Relaxed structures from a DFT study of a free-standing (010) film of 6 cation layers cut from antipolar orthorhombic (Pbca) Hf0.5Zr0.5O2; indexed on a 10.0 × 5.2 × 5.1 Å cell, Hf and Zr in alternate planes, with 5 H2O taken up on each face per 51 Å² cell

They can include metastable forms, forms that only their symmetry keeps from distorting, and reference structures, such as a clean host or a free molecule. Many lattices were held, and may come from another functional. Learned potentials proposed many of the starting structures, and made any amorphous part.

A film (20 H, 12 Hf, 58 O and 12 Zr atoms), relaxed in r2SCAN+rVV10:
102
Lattice="5.0634 0 0 0 10.0227 0 0 0 34.8" pbc="T T F"
H 1.418 3.634 6.988
O 1.319 2.842 7.524
H 0.361 2.836 7.847
H 3.673 8.196 7.968
H 3.298 2.692 8.201
O 4.096 2.864 8.718
H 2.054 0.114 8.821
H 0.504 5.001 8.839
O 3.304 7.886 8.798
H 4.451 1.054 9.195
H 3.104 6.092 9.164
H 1.648 2.983 9.271
H 1.033 8.05 9.322
O 5.037 0.339 9.512
O 2.543 5.37 9.516
O 0.036 5.223 9.648
O 2.492 0.293 9.657
O 1.771 2.938 10.243
O 0.73 7.933 10.232
Zr 3.772 3.845 10.571
Zr 3.78 8.859 10.564
Hf 1.186 1.094 11.088
Hf 1.319 6.09 11.076
O 4.368 2.107 11.486
O 3.208 7.118 11.482
O 0 4.769 12.096
O 2.503 9.781 12.094
O 2.542 4.752 12.207
O 5.03 9.77 12.215
O 1.837 2.107 12.804
O 0.674 7.116 12.794
Zr 3.754 1.16 13.277
Zr 3.82 6.176 13.272
Hf 1.223 3.855 13.648
Hf 1.283 8.864 13.645
O 4.399 2.919 14.107
O 3.175 7.932 14.105
O 0.009 0.23 14.713
O 2.5 5.242 14.707
O 2.521 0.228 14.836
O 5.05 5.24 14.837
O 1.853 2.9 15.415
O 0.656 7.909 15.412
Zr 3.764 3.849 15.899
Zr 3.809 8.86 15.899
Hf 1.228 1.15 16.262
Hf 1.282 6.161 16.261
O 4.399 2.084 16.718
O 3.175 7.095 16.717
O 0.011 4.779 17.336
O 2.501 9.79 17.336
O 2.524 4.782 17.457
O 5.05 9.794 17.458
O 1.855 2.112 18.029
O 0.656 7.123 18.029
Zr 3.763 1.159 18.519
Zr 3.813 6.17 18.519
Hf 1.231 3.86 18.882
Hf 1.28 8.871 18.881
O 4.4 2.927 19.332
O 3.176 7.936 19.333
O 0.01 0.231 19.957
O 2.502 5.244 19.957
O 2.525 0.225 20.079
O 5.052 5.238 20.085
O 1.859 2.891 20.642
O 0.658 7.904 20.643
Zr 3.76 3.843 21.131
Zr 3.815 8.85 21.133
Hf 1.226 1.15 21.504
Hf 1.29 6.166 21.511
O 4.393 2.083 21.948
O 3.19 7.09 21.956
O 0.027 4.749 22.582
O 2.488 9.766 22.572
O 2.514 4.774 22.696
O 5.06 9.785 22.697
O 1.839 2.126 23.27
O 0.682 7.139 23.274
Zr 3.725 1.095 23.695
Zr 3.85 6.09 23.713
Hf 1.243 3.855 24.203
Hf 1.255 8.87 24.207
O 4.347 2.952 24.525
O 3.219 7.949 24.533
O 5.018 0.256 25.135
O 2.589 5.175 25.149
O 2.483 0.318 25.27
O 0.049 5.351 25.26
H 3.566 8.105 25.422
H 4.208 3.005 25.494
H 1.913 1.05 25.582
H 0.587 6.095 25.608
H 3.064 4.935 25.948
O 0.749 7.859 25.938
H 4.594 0.083 25.978
O 1.581 2.842 26.028
H 0.785 2.681 26.55
H 1.1 8.166 26.776
H 2.896 2.819 26.9
O 3.856 2.828 27.228
H 3.938 3.586 27.812

A film (20 H, 12 Hf, 58 O and 12 Zr atoms), relaxed in r2SCAN+rVV10:
102
Lattice="5.0634 0 0 0 10.0227 0 0 0 34.5" pbc="T T F"
H 1.429 3.655 6.988
O 1.326 2.859 7.516
H 0.367 2.856 7.839
H 3.673 8.221 7.96
H 3.303 2.713 8.193
O 4.101 2.887 8.71
H 2.061 0.141 8.813
H 0.5 5.031 8.83
O 3.304 7.91 8.79
H 4.454 1.075 9.187
H 3.105 6.113 9.157
H 1.651 3.003 9.262
H 1.041 8.077 9.318
O 5.04 0.359 9.503
O 2.544 5.391 9.507
O 0.035 5.246 9.642
O 2.496 0.316 9.651
O 1.772 2.959 10.234
O 0.733 7.955 10.225
Zr 3.773 3.865 10.563
Zr 3.783 8.88 10.557
Hf 1.188 1.115 11.08
Hf 1.321 6.111 11.068
O 4.37 2.127 11.478
O 3.21 7.138 11.474
O 0.002 4.789 12.089
O 2.505 9.8 12.086
O 2.543 4.772 12.198
O 5.033 9.79 12.207
O 1.839 2.127 12.795
O 0.675 7.136 12.786
Zr 3.756 1.178 13.269
Zr 3.82 6.193 13.264
Hf 1.224 3.874 13.64
Hf 1.284 8.883 13.638
O 4.401 2.937 14.099
O 3.176 7.95 14.097
O 0.009 0.248 14.705
O 2.501 5.261 14.699
O 2.522 0.247 14.829
O 5.051 5.259 14.83
O 1.854 2.919 15.407
O 0.657 7.928 15.405
Zr 3.764 3.866 15.891
Zr 3.809 8.878 15.891
Hf 1.228 1.169 16.255
Hf 1.282 6.18 16.255
O 4.4 2.103 16.711
O 3.175 7.113 16.711
O 0.01 4.797 17.33
O 2.501 9.809 17.328
O 2.524 4.801 17.449
O 5.05 9.812 17.451
O 1.856 2.13 18.021
O 0.655 7.141 18.021
Zr 3.762 1.175 18.513
Zr 3.812 6.188 18.513
Hf 1.232 3.878 18.874
Hf 1.28 8.889 18.875
O 4.401 2.942 19.328
O 3.176 7.956 19.327
O 2.502 5.261 19.949
O 0.01 0.25 19.953
O 2.524 0.245 20.075
O 5.05 5.254 20.079
O 1.858 2.911 20.632
O 0.654 7.921 20.632
Zr 3.763 3.853 21.126
Zr 3.814 8.871 21.127
Hf 1.224 1.172 21.502
Hf 1.286 6.182 21.499
O 3.187 7.108 21.939
O 4.391 2.1 21.951
O 0.028 4.755 22.579
O 2.48 9.772 22.568
O 2.523 4.806 22.693
O 5.06 9.813 22.702
O 1.866 2.165 23.241
O 0.66 7.168 23.246
Zr 3.707 1.097 23.702
Zr 3.857 6.126 23.691
Hf 1.289 3.882 24.198
Hf 1.236 8.892 24.215
O 3.172 7.939 24.527
O 4.411 2.9 24.59
O 4.92 0.15 25.175
O 2.411 0.373 25.226
O 2.668 5.15 25.205
O 0.114 5.397 25.224
H 4.645 2.691 25.511
H 3.33 7.949 25.497
H 1.893 1.119 25.61
H 0.654 6.137 25.583
H 3.371 4.751 25.732
O 1.518 2.792 25.954
O 0.961 7.857 26.023
H 4.395 9.967 25.954
H 0.189 8.074 26.558
H 1.851 3.217 26.746
H 2.328 7.932 26.968
O 3.287 7.91 27.26
H 3.429 6.993 27.512
